Computed properties of LaSeO3F (P-1)

The starting structure is a guess, made by putting other elements into another crystal's structure, and relaxing or resizing it with learned potentials.

How was it computed?
Our DFT code relaxed the cell in r2SCAN, with our DFT code's soft PAW datasets, plane waves to 500 eV, Gaussian smearing of 0.02 eV. A copy was also relaxed with the hybrid HSE06 (our DFT code) and PBEsol (our DFT code).

Computing times, on virtual CPUs of a shared AMD EPYC server
Method | k-points | One run
r2SCAN (our DFT code) | 5×4×3 | 73 s on 1 CPU
PBEsol (our DFT code) | 5×4×3 | 45 s on 1 CPU
TM (VASP) | 5×4×3 | not given
HSE06 (our DFT code) | 5×4×3 | 2.6 min on 2 CPUs
HSEsol (our DFT code) | 3×3×2 | 89 s on 1 CPU
One run is the wall time to compute the 12-atom cell from scratch, at fixed geometry with those k-points, plus any analysis of its bands, orbitals and charges, which differs between methods. Semilocal runs correct the energies, forces and stresses of HSEsol (our DFT code) for a coarse k-mesh, and a single run's time leaves them out.

The relaxed crystal lies within 0.1 Å of the higher symmetry P21/m. In a test of crystals so near a higher symmetry, about one in twenty had stopped over 1 meV per atom short of its minimum.

Where are the atoms?
The crystal is triclinic (P-1). Its primitive cell in extended XYZ format, in Å:
12
Lattice="4.6905 -0.0559 0.1406 -0.905 6.7376 0.1068 -0.2791 -0.1857 7.3959" pbc="T T T"
O -0.061 1.071 6.847
O 3.568 5.425 0.796
O -0.201 3.331 1.92
O 3.707 3.165 5.723
O 0.072 1.132 4.321
O 3.435 5.364 3.322
F 1.132 5.496 5.704
F 2.374 1 1.939
Se 0.351 2.214 5.629
Se 3.156 4.282 2.014
La 0.036 0.934 1.878
La 3.471 5.562 5.766

What does the calculation predict?
Property | r2SCAN | HSE06 | PBEsol
Band gap (eV) | 4.63 | 5.85 | 4.10
Formation energy (eV/atom) | −2.540 | −2.470 | −2.413
Volume per atom (Å³) | 19.48 | 19.62 | 19.11
Bulk modulus (GPa) | n/a | n/a | 38
Harmonic-mean electron mass (m_e) | 2.647 | n/a | 2.733

In r2SCAN the gap is indirect; the valence edge is mainly O p. r2SCAN in the program GPAW has no result, as it didn't converge within the allowed steps. PBEsol in the program GPAW has no result, as it didn't converge within the allowed steps.

What is known of its stability?
At 0 K, PBEsol finds no imaginary vibration at the zone centre.